Relaxed crystal structures

C2SF6 (P21/m), relaxed in r2SCAN+rVV10:
{"group": "P2_1/m", "cell": {"a": 5.578, "b": 7.084, "c": 6.095, "beta": 103.66}, "sites": [["C", "2e", 0.0322, 0.25, 0.18], ["C", "2e", 0.8068, 0.25, 1.0056], ["S", "2e", 0.6266, 0.25, 0.7928], ["F", "2e", 0.2361, 0.25, 0.0958], ["F", "2e", 0.6811, 0.25, 0.5514], ["F", "4f", 0.0511, 0.0975, 0.3156], ["F", "4f", 0.4298, 0.0899, 0.7317]]}

C2SF6 (P-1), relaxed in r2SCAN+rVV10:
{"group": "P-1", "cell": {"a": 5.891, "b": 7.095, "c": 5.758, "alpha": 90.26, "beta": 103.08, "gamma": 86.73}, "sites": [["C", "2i", 0.0438, 0.2661, 0.1817], ["C", "2i", 0.8336, 0.2106, 0.0183], ["S", "2i", 0.6533, 0.2376, 0.8007], ["F", "2i", 0.2287, 0.2684, 0.0796], ["F", "2i", 0.691, 0.2375, 0.5387], ["F", "2i", 0.1076, 0.1466, 0.3696], ["F", "2i", 0.019, 0.4399, 0.2724], ["F", "2i", 0.4713, 0.0849, 0.7478], ["F", "2i", 0.463, 0.4063, 0.7457]]}

CrC16S7F48 (Cm), relaxed in r2SCAN+rVV10:
{"group": "Cm", "cell": {"a": 11.095, "b": 14.442, "c": 12.16, "beta": 104.48}, "sites": [["Cr", "2a", 0.3195, 0, 0.3734], ["C", "2a", 0.5171, 0, 0.6032], ["C", "2a", 0.4215, 0, 0.4937], ["F", "2a", 0.6324, 0, 0.586], ["F", "2a", 0.403, 0, 0.2731], ["F", "4b", 0.5072, 0.0749, 0.6651], ["F", "4b", 0.2335, 0.0981, 0.3726], ["C", "2a", 0.0169, 0, 0.5793], ["C", "2a", 0.8936, 0, 0.5038], ["S", "2a", 0.7941, 0, 0.4014], ["F", "2a", 0.1081, 0, 0.5239], ["F", "2a", 0.8077, 0, 0.2757], ["F", "4b", 0.0368, 0.0749, 0.6483], ["F", "4b", 0.6938, 0.0783, 0.3781], ["C", "2a", 0.5249, 0, 0.0727], ["C", "2a", 0.3988, 0, 0.0025], ["S", "2a", 0.2968, 0, 0.9019], ["F", "2a", 0.6109, 0, 0.0112], ["F", "2a", 0.3061, 0, 0.7744], ["F", "4b", 0.5491, 0.075, 0.141], ["F", "4b", 0.1966, 0.0782, 0.8809], ["C", "2a", 0.0252, 0, 0.1084], ["C", "2a", 0.9543, 0, -0.0091], ["S", "2a", 0.8474, 0, 0.8942], ["F", "2a", 0.1498, 0, 0.117], ["F", "2a", 0.8712, 0, 0.7735], ["F", "4b", 0.0027, 0.0748, 0.1659], ["F", "4b", 0.7472, 0.0791, 0.8638], ["C", "4b", 0.4786, 0.2587, 0.4125], ["C", "4b", 0.5871, 0.2397, 0.5035], ["S", "4b", 0.6861, 0.2464, 0.6058], ["F", "4b", 0.3736, 0.2649, 0.4496], ["F", "4b", 0.6672, 0.2479, 0.7296], ["F", "4b", 0.4587, 0.1908, 0.3337], ["F", "4b", 0.4872, 0.3382, 0.3576], ["F", "4b", 0.7836, 0.1669, 0.6335], ["F", "4b", 0.7874, 0.3247, 0.6324], ["C", "4b", 0.483, 0.2433, 0.9098], ["C", "4b", 0.5902, 0.2668, 1.0001], ["S", "4b", 0.6869, 0.2541, 0.1035], ["F", "4b", 0.3771, 0.2378, 0.9457], ["F", "4b", 0.6652, 0.2493, 0.2259], ["F", "4b", 0.4951, 0.1612, 0.8607], ["F", "4b", 0.4616, 0.307, 0.826], ["F", "4b", 0.7851, 0.1735, 0.1274], ["F", "4b", 0.7872, 0.331, 0.1358]]}

C2SF6 (Cm), no spin, relaxed in r2SCAN+rVV10:
{"group": "Cm", "cell": {"a": 10.972, "b": 14.334, "c": 7.175, "beta": 123.99}, "sites": [["C", "2a", 0.3355, 0, 0.5864], ["C", "2a", 0.346, 0, 0.7961], ["C", "2a", 0.8217, 0, 0.743], ["C", "2a", 0.8682, 0, 0.5906], ["C", "4b", 0.1745, 0.2372, 0.591], ["C", "4b", 0.1914, 0.2555, 0.409], ["S", "2a", 0.3195, 0, 0.3735], ["S", "2a", 0.866, 0, 0.3877], ["S", "4b", 0.1799, 0.2463, 0.7957], ["F", "2a", 0.167, 0, 0.1423], ["F", "2a", 0.2121, 0, 0.7642], ["F", "2a", 0.674, 0, 0.6359], ["F", "2a", 0.726, 0, 0.1391], ["F", "4b", 0.1074, 0.3273, 0.8486], ["F", "4b", 0.1084, 0.1686, 0.8554], ["F", "4b", 0.1283, 0.1885, 0.2497], ["F", "4b", 0.1302, 0.337, 0.304], ["F", "4b", 0.3245, 0.248, 0.0387], ["F", "4b", 0.3341, 0.2593, 0.478], ["F", "4b", 0.3715, 0.4246, 0.8795], ["F", "4b", 0.3827, 0.0793, 0.301], ["F", "4b", 0.4176, 0.0753, 0.9231], ["F", "4b", 0.4434, 0.4211, 0.3404]]}

CrC16S7F48 (Cm), relaxed in r2SCAN+rVV10:
{"group": "Cm", "cell": {"a": 11.187, "b": 14.388, "c": 11.985, "beta": 102.7}, "sites": [["Cr", "2a", 0.9143, 0, 0.377], ["C", "2a", 0.7793, 0, 0.5755], ["C", "2a", 0.8468, 0, 0.4823], ["F", "2a", 0.6576, 0, 0.5336], ["F", "2a", 0.8, 0, 0.2561], ["F", "4b", 0.8067, 0.0754, 0.6423], ["F", "4b", 1.0001, 0.0991, 0.3916], ["C", "2a", 0.2726, 0, 0.5969], ["C", "2a", 0.2984, 0, 0.4839], ["S", "2a", 0.3654, 0, 0.3936], ["F", "2a", 0.1507, 0, 0.5926], ["F", "2a", 0.292, 0, 0.2673], ["F", "4b", 0.3185, 0.0752, 0.6588], ["F", "4b", 0.4537, 0.0794, 0.3719], ["C", "2a", 0.024, 0, 0.0962], ["C", "2a", 0.098, 0, 0.0115], ["S", "2a", 0.1244, 0, 0.8987], ["F", "2a", 0.9029, 0, 0.0491], ["F", "2a", 0.0292, 0, 0.7807], ["F", "4b", 0.0455, 0.0749, 0.1658], ["F", "4b", 0.2039, 0.0786, 0.8621], ["C", "2a", 0.5296, 0, 0.0835], ["C", "2a", 0.6077, 0, 0.0022], ["S", "2a", 0.642, 0, 0.8928], ["F", "2a", 0.4091, 0, 0.0315], ["F", "2a", 0.5542, 0, 0.7704], ["F", "4b", 0.5477, 0.0751, 0.1524], ["F", "4b", 0.7249, 0.0787, 0.8611], ["C", "4b", 0.2273, 0.2583, 0.41], ["C", "4b", 0.1646, 0.2442, 0.5017], ["S", "4b", 0.1184, 0.2488, 0.6045], ["F", "4b", 0.3505, 0.2563, 0.4474], ["F", "4b", 0.2001, 0.2475, 0.7293], ["F", "4b", 0.1997, 0.1934, 0.3277], ["F", "4b", 0.1998, 0.3415, 0.358], ["F", "4b", 0.0318, 0.1711, 0.6313], ["F", "4b", 0.035, 0.3293, 0.6327], ["C", "4b", 0.4711, 0.2491, 0.9104], ["C", "4b", 0.4015, 0.2609, 0.9975], ["S", "4b", 0.3646, 0.2462, 0.1044], ["F", "4b", 0.5934, 0.247, 0.9534], ["F", "4b", 0.4515, 0.2422, 0.2265], ["F", "4b", 0.4431, 0.1698, 0.8501], ["F", "4b", 0.451, 0.3192, 0.8335], ["F", "4b", 0.2858, 0.1614, 0.128], ["F", "4b", 0.278, 0.3188, 0.1413]]}

RuC16S7F48 (Cm), relaxed in r2SCAN+rVV10:
{"group": "Cm", "cell": {"a": 11.539, "b": 14.474, "c": 11.781, "beta": 105}, "sites": [["Ru", "2a", 0.921, 0, 0.3836], ["C", "2a", 0.7807, 0, 0.5783], ["C", "2a", 0.8691, 0, 0.5048], ["F", "2a", 0.6678, 0, 0.512], ["F", "2a", 0.8197, 0, 0.2307], ["F", "4b", 0.7973, 0.0749, 0.647], ["F", "4b", 0.9645, 0.1225, 0.3711], ["C", "2a", 0.2787, 0, 0.5945], ["C", "2a", 0.3422, 0, 0.504], ["S", "2a", 0.3697, 0, 0.3913], ["F", "2a", 0.1571, 0, 0.5491], ["F", "2a", 0.2762, 0, 0.2683], ["F", "4b", 0.3038, 0.0746, 0.6646], ["F", "4b", 0.4476, 0.0781, 0.3571], ["C", "2a", 0.0219, 0, 0.0825], ["C", "2a", 0.1062, 0, 0.0105], ["S", "2a", 0.1434, 0, 0.9024], ["F", "2a", 0.9071, 0, 0.0183], ["F", "2a", 0.0606, 0, 0.772], ["F", "4b", 0.0357, 0.0747, 0.1539], ["F", "4b", 0.2262, 0.0781, 0.8765], ["C", "2a", 0.5326, 0, 0.101], ["C", "2a", 0.5543, 0, -0.0147], ["S", "2a", 0.6174, 0, 0.8942], ["F", "2a", 0.4131, 0, 0.0936], ["F", "2a", 0.5423, 0, 0.7634], ["F", "4b", 0.5782, 0.0748, 0.1646], ["F", "4b", 0.7023, 0.0791, 0.8721], ["C", "4b", 0.2272, 0.2484, 0.4154], ["C", "4b", 0.16, 0.2395, 0.5027], ["S", "4b", 0.1188, 0.2524, 0.607], ["F", "4b", 0.346, 0.2361, 0.4621], ["F", "4b", 0.2001, 0.2527, 0.7369], ["F", "4b", 0.1939, 0.1862, 0.3281], ["F", "4b", 0.2136, 0.3328, 0.3645], ["F", "4b", 0.0289, 0.1817, 0.6368], ["F", "4b", 0.0446, 0.3386, 0.6282], ["C", "4b", 0.4696, 0.2575, 0.9053], ["C", "4b", 0.4012, 0.2355, 0.9883], ["S", "4b", 0.369, 0.2414, 0.0991], ["F", "4b", 0.5891, 0.2615, 0.9553], ["F", "4b", 0.4579, 0.2355, 0.2243], ["F", "4b", 0.4542, 0.1942, 0.8186], ["F", "4b", 0.4388, 0.34, 0.852], ["F", "4b", 0.285, 0.1651, 0.1259], ["F", "4b", 0.2939, 0.3215, 0.1336]]}

(CPSF6)(C2PF6)(C2SF6)14 (Pm), relaxed in r2SCAN+rVV10:
{"group": "Pm", "cell": {"a": 11.16, "b": 14.239, "c": 12.067, "beta": 102.43}, "sites": [["P", "1a", 0.8593, 0, 0.3919], ["C", "1a", 0.7652, 0, 0.5954], ["C", "1a", 0.8303, 0, 0.5102], ["F", "1a", 0.6368, 0, 0.5626], ["F", "1a", 0.7591, 0, 0.277], ["F", "2c", 0.7867, 0.0762, 0.6704], ["F", "2c", 0.9391, 0.0816, 0.3564], ["C", "1a", 0.2891, 0, 0.6016], ["C", "1a", 0.3264, 0, 0.4942], ["S", "1a", 0.3897, 0, 0.4019], ["F", "1a", 0.1661, 0, 0.5886], ["F", "1a", 0.3138, 0, 0.2763], ["F", "2c", 0.3307, 0.076, 0.6657], ["F", "2c", 0.4759, 0.0804, 0.3777], ["C", "1a", 0.0323, 0, 0.1006], ["C", "1a", 0.0685, 0, -0.0074], ["S", "1a", 0.1111, 0, 0.8883], ["F", "1a", 0.909, 0, 0.0883], ["F", "1a", 0.0231, 0, 0.7699], ["F", "2c", 0.0742, 0.076, 0.1636], ["F", "2c", 0.1941, 0.0801, 0.8559], ["C", "1a", 0.5154, 0, 0.0801], ["C", "1a", 0.6058, 0, 0.0113], ["S", "1a", 0.6538, 0, 0.9092], ["F", "1a", 0.3987, 0, 0.0176], ["F", "1a", 0.5781, 0, 0.7839], ["F", "2c", 0.5244, 0.0761, 0.1484], ["F", "2c", 0.7419, 0.0796, 0.8879], ["P", "1b", 0.5314, 0.5, 0.0937], ["C", "1b", 0.5579, 0.5, 0.967], ["S", "1b", 0.6245, 0.5, 0.8747], ["F", "1b", 0.3966, 0.5, 0.0962], ["F", "1b", 0.5501, 0.5, 0.7536], ["F", "2c", 0.5829, 0.4169, 0.1656], ["F", "2c", 0.7102, 0.4197, 0.8605], ["C", "1b", 0.0201, 0.5, 0.0803], ["C", "1b", 0.0988, 0.5, -0.0002], ["S", "1b", 0.132, 0.5, 0.8904], ["F", "1b", 0.8987, 0.5, 0.0293], ["F", "1b", 0.0444, 0.5, 0.77], ["F", "2c", 0.038, 0.4242, 0.1487], ["F", "2c", 0.216, 0.4208, 0.8596], ["C", "1b", 0.2827, 0.5, 0.5909], ["C", "1b", 0.3532, 0.5, 0.5034], ["S", "1b", 0.3703, 0.5, 0.3881], ["F", "1b", 0.1606, 0.5, 0.5488], ["F", "1b", 0.2695, 0.5, 0.2744], ["F", "2c", 0.3071, 0.424, 0.6589], ["F", "2c", 0.4474, 0.4208, 0.3456], ["C", "1b", 0.7754, 0.5, 0.5826], ["C", "1b", 0.8572, 0.5, 0.5051], ["S", "1b", 0.8958, 0.5, 0.3984], ["F", "1b", 0.6558, 0.5, 0.5294], ["F", "1b", 0.8105, 0.5, 0.2746], ["F", "2c", 0.7919, 0.4243, 0.6519], ["F", "2c", 0.9794, 0.4205, 0.3689], ["C", "2c", 0.2271, 0.2504, 0.4099], ["C", "2c", 0.1532, 0.2305, 0.4914], ["S", "2c", 0.109, 0.24, 0.595], ["F", "2c", 0.3481, 0.2582, 0.4578], ["F", "2c", 0.1916, 0.2399, 0.719], ["F", "2c", 0.2175, 0.1841, 0.3292], ["F", "2c", 0.1949, 0.3326, 0.3539], ["F", "2c", 0.0196, 0.1656, 0.6222], ["F", "2c", 0.0293, 0.3252, 0.6222], ["C", "2c", 0.7181, 0.2547, 0.4069], ["C", "2c", 0.6594, 0.2346, 0.4997], ["S", "2c", 0.6216, 0.2465, 0.6058], ["F", "2c", 0.8413, 0.2571, 0.4378], ["F", "2c", 0.7082, 0.2506, 0.7275], ["F", "2c", 0.6884, 0.1928, 0.3219], ["F", "2c", 0.684, 0.3409, 0.3604], ["F", "2c", 0.5351, 0.1732, 0.6421], ["F", "2c", 0.5418, 0.3326, 0.633], ["C", "2c", 0.471, 0.2541, 0.918], ["C", "2c", 0.4072, 0.2823, 1.0059], ["S", "2c", 0.3575, 0.2509, 0.1024], ["F", "2c", 0.5946, 0.2535, 0.9564], ["F", "2c", 0.4349, 0.2415, 0.2266], ["F", "2c", 0.439, 0.1691, 0.8746], ["F", "2c", 0.4491, 0.3155, 0.8302], ["F", "2c", 0.2796, 0.1615, 0.1099], ["F", "2c", 0.2655, 0.3197, 0.139], ["C", "2c", 0.9713, 0.2556, 0.9071], ["C", "2c", 0.9067, 0.2411, 0.9972], ["S", "2c", 0.8733, 0.2437, 0.1063], ["F", "2c", 0.0945, 0.2614, 0.9456], ["F", "2c", 0.9631, 0.2443, 0.225], ["F", "2c", 0.9515, 0.1869, 0.8297], ["F", "2c", 0.9374, 0.337, 0.85], ["F", "2c", 0.7904, 0.1659, 0.138], ["F", "2c", 0.7916, 0.3253, 0.1403]]}

(CPSF6)(C2PF6)(C2SF6)14 (P1), relaxed in r2SCAN+rVV10:
{"group": "P1", "cell": {"a": 9.134, "b": 13.231, "c": 16.149, "alpha": 80.9, "beta": 92.99, "gamma": 104.12}, "sites": [["P", "1a", 0.7807, 0.6383, 0.1901], ["C", "1a", 0.699, 0.4397, 0.2868], ["C", "1a", 0.7656, 0.5447, 0.2626], ["F", "1a", 0.8059, 0.3741, 0.3134], ["F", "1a", 0.9414, 0.6926, 0.1531], ["F", "1a", 0.6069, 0.414, 0.3565], ["F", "1a", 0.6105, 0.383, 0.229], ["F", "1a", 0.7472, 0.743, 0.2094], ["F", "1a", 0.693, 0.6352, 0.1039], ["P", "1a", 0.0013, 0.2073, 0.396], ["C", "1a", 0.1098, 0.3132, 0.348], ["S", "1a", 0.1231, 0.4142, 0.2912], ["F", "1a", 0.0894, 0.1277, 0.4348], ["F", "1a", 0.2828, 0.4671, 0.2615], ["F", "1a", 0.914, 0.2196, 0.4692], ["F", "1a", 0.8822, 0.1443, 0.3436], ["F", "1a", 0.0889, 0.5099, 0.3192], ["F", "1a", 0.0455, 0.4211, 0.2057], ["C", "1a", 0.403, 0.9478, 0.5259], ["C", "1a", 0.3946, 0.0326, 0.4581], ["S", "1a", 0.4601, 0.1423, 0.4236], ["F", "1a", 0.5444, 0.9336, 0.5395], ["F", "1a", 0.6296, 0.1922, 0.4002], ["F", "1a", 0.3576, 0.9652, 0.5999], ["F", "1a", 0.3149, 0.855, 0.5109], ["F", "1a", 0.4424, 0.2407, 0.4616], ["F", "1a", 0.3998, 0.1813, 0.3362], ["C", "1a", 0.7876, 0.7054, 0.6582], ["C", "1a", 0.7927, 0.7977, 0.5954], ["S", "1a", 0.8765, 0.8984, 0.5526], ["F", "1a", 0.9223, 0.6801, 0.6698], ["F", "1a", 0.0504, 0.9344, 0.5332], ["F", "1a", 0.7455, 0.7187, 0.7338], ["F", "1a", 0.6884, 0.6199, 0.6365], ["F", "1a", 0.873, 0.0079, 0.5787], ["F", "1a", 0.8289, 0.9339, 0.4604], ["C", "1a", 0.1614, 0.4407, 0.7809], ["C", "1a", 0.1975, 0.5527, 0.7506], ["S", "1a", 0.2533, 0.6398, 0.6845], ["F", "1a", 0.2859, 0.4028, 0.7992], ["F", "1a", 0.4224, 0.6819, 0.6562], ["F", "1a", 0.0793, 0.4161, 0.8511], ["F", "1a", 0.0798, 0.3832, 0.7242], ["F", "1a", 0.2396, 0.7501, 0.6991], ["F", "1a", 0.1902, 0.6523, 0.5922], ["C", "1a", 0.5076, 0.1903, 0.8986], ["C", "1a", 0.5784, 0.2953, 0.8586], ["S", "1a", 0.6219, 0.3914, 0.8001], ["F", "1a", 0.6094, 0.1319, 0.9223], ["F", "1a", 0.7898, 0.4382, 0.7738], ["F", "1a", 0.4329, 0.1905, 0.9684], ["F", "1a", 0.4064, 0.1361, 0.8479], ["F", "1a", 0.6034, 0.4989, 0.8207], ["F", "1a", 0.5593, 0.4106, 0.7079], ["C", "1a", 0.9049, 0.9455, 0.0282], ["C", "1a", 0.907, 0.0286, 0.9572], ["S", "1a", 0.9664, 0.1393, 0.9236], ["F", "1a", 0.0418, 0.9247, 0.0447], ["F", "1a", 0.1359, 0.1941, 0.9008], ["F", "1a", 0.8617, 0.971, 0.0997], ["F", "1a", 0.809, 0.8548, 1.0154], ["F", "1a", 0.9425, 0.2368, 0.9609], ["F", "1a", 0.9075, 0.1766, 0.835], ["C", "1a", 0.2951, 0.6985, 0.1522], ["C", "1a", 0.2972, 0.7912, 0.091], ["S", "1a", 0.3753, 0.8961, 0.0529], ["F", "1a", 0.4299, 0.6737, 0.1623], ["F", "1a", 0.548, 0.937, 0.0325], ["F", "1a", 0.2537, 0.7087, 0.2292], ["F", "1a", 0.1959, 0.6124, 0.1301], ["F", "1a", 0.3666, -0.0005, 0.0866], ["F", "1a", 0.3243, 0.9363, 0.963], ["C", "1a", 0.4273, 0.6813, 0.9115], ["C", "1a", 0.3523, 0.5755, 0.9486], ["S", "1a", 0.3227, 0.4804, 0.0093], ["F", "1a", 0.3274, 0.7414, 0.8868], ["F", "1a", 0.1575, 0.4294, 0.04], ["F", "1a", 0.5048, 0.6822, 0.8423], ["F", "1a", 0.5259, 0.7327, 0.9643], ["F", "1a", 0.3431, 0.3737, 0.9876], ["F", "1a", 0.3936, 0.4637, 0.0996], ["C", "1a", 0.7818, 0.4315, 0.0226], ["C", "1a", 0.7387, 0.3209, 0.0579], ["S", "1a", 0.672, 0.2335, 0.1212], ["F", "1a", 0.6614, 0.4733, 0.0036], ["F", "1a", 0.5016, 0.1979, 0.1474], ["F", "1a", 0.8585, 0.4464, 0.9506], ["F", "1a", 0.8724, 0.4908, 0.0741], ["F", "1a", 0.6758, 0.1215, 0.1043], ["F", "1a", 0.7308, 0.2126, 0.2139], ["C", "1a", 0.138, 0.1772, 0.1623], ["C", "1a", 0.1255, 0.0913, 0.2317], ["S", "1a", 0.0541, 0.9804, 0.2603], ["F", "1a", 0.0071, 0.2084, 0.1469], ["F", "1a", 0.8815, 0.9354, 0.2777], ["F", "1a", 0.1772, 0.1539, 0.0897], ["F", "1a", 0.2426, 0.2638, 0.1787], ["F", "1a", 0.0715, 0.8837, 0.2217], ["F", "1a", 0.1013, 0.9375, 0.35], ["C", "1a", 0.5241, 0.9203, 0.2878], ["C", "1a", 0.5261, 0.8346, 0.3554], ["S", "1a", 0.4776, 0.7229, 0.3881], ["F", "1a", 0.385, 0.9383, 0.2723], ["F", "1a", 0.3106, 0.6628, 0.4134], ["F", "1a", 0.5727, 0.9045, 0.2147], ["F", "1a", 0.6142, 0.0122, 0.3056], ["F", "1a", 0.5068, 0.6291, 0.3488], ["F", "1a", 0.5424, 0.6869, 0.4756], ["C", "1a", 0.9381, 0.6893, 0.4135], ["C", "1a", 0.8747, 0.5791, 0.4447], ["S", "1a", 0.8109, 0.4938, 0.5103], ["F", "1a", 0.8314, 0.7428, 0.3882], ["F", "1a", 0.6398, 0.4597, 0.535], ["F", "1a", 1.0304, 0.7032, 0.3486], ["F", "1a", 0.0216, 0.7403, 0.4732], ["F", "1a", 0.8132, 0.38, 0.497], ["F", "1a", 0.8677, 0.4746, 0.605], ["C", "1a", 0.2644, 0.4233, 0.5288], ["C", "1a", 0.2233, 0.3106, 0.5584], ["S", "1a", 0.1796, 0.2277, 0.63], ["F", "1a", 0.1415, 0.4622, 0.5073], ["F", "1a", 0.0135, 0.1829, 0.662], ["F", "1a", 0.3504, 0.4463, 0.46], ["F", "1a", 0.3428, 0.4797, 0.5863], ["F", "1a", 0.1968, 0.1172, 0.618], ["F", "1a", 0.2502, 0.2234, 0.72], ["C", "1a", 0.6456, 0.1744, 0.6577], ["C", "1a", 0.6361, 0.0839, 0.7222], ["S", "1a", 0.5572, 0.9785, 0.7591], ["F", "1a", 0.5142, 0.2049, 0.6452], ["F", "1a", 0.3843, 0.9401, 0.7792], ["F", "1a", 0.6829, 0.1565, 0.582], ["F", "1a", 0.7505, 0.2591, 0.6762], ["F", "1a", 0.5623, 0.875, 0.7247], ["F", "1a", 0.6072, 0.9376, 0.8486], ["C", "1a", 0.0264, 0.9279, 0.7845], ["C", "1a", 0.0234, 0.846, 0.8555], ["S", "1a", 0.9696, 0.7355, 0.891], ["F", "1a", 0.8895, 0.9478, 0.7644], ["F", "1a", 0.8023, 0.6792, 0.915], ["F", "1a", 0.0763, 0.9045, 0.7137], ["F", "1a", 0.1188, 0.0205, 0.7981], ["F", "1a", 0.9961, 0.6389, 0.8533], ["F", "1a", 0.0327, 0.7009, 0.9785]]}
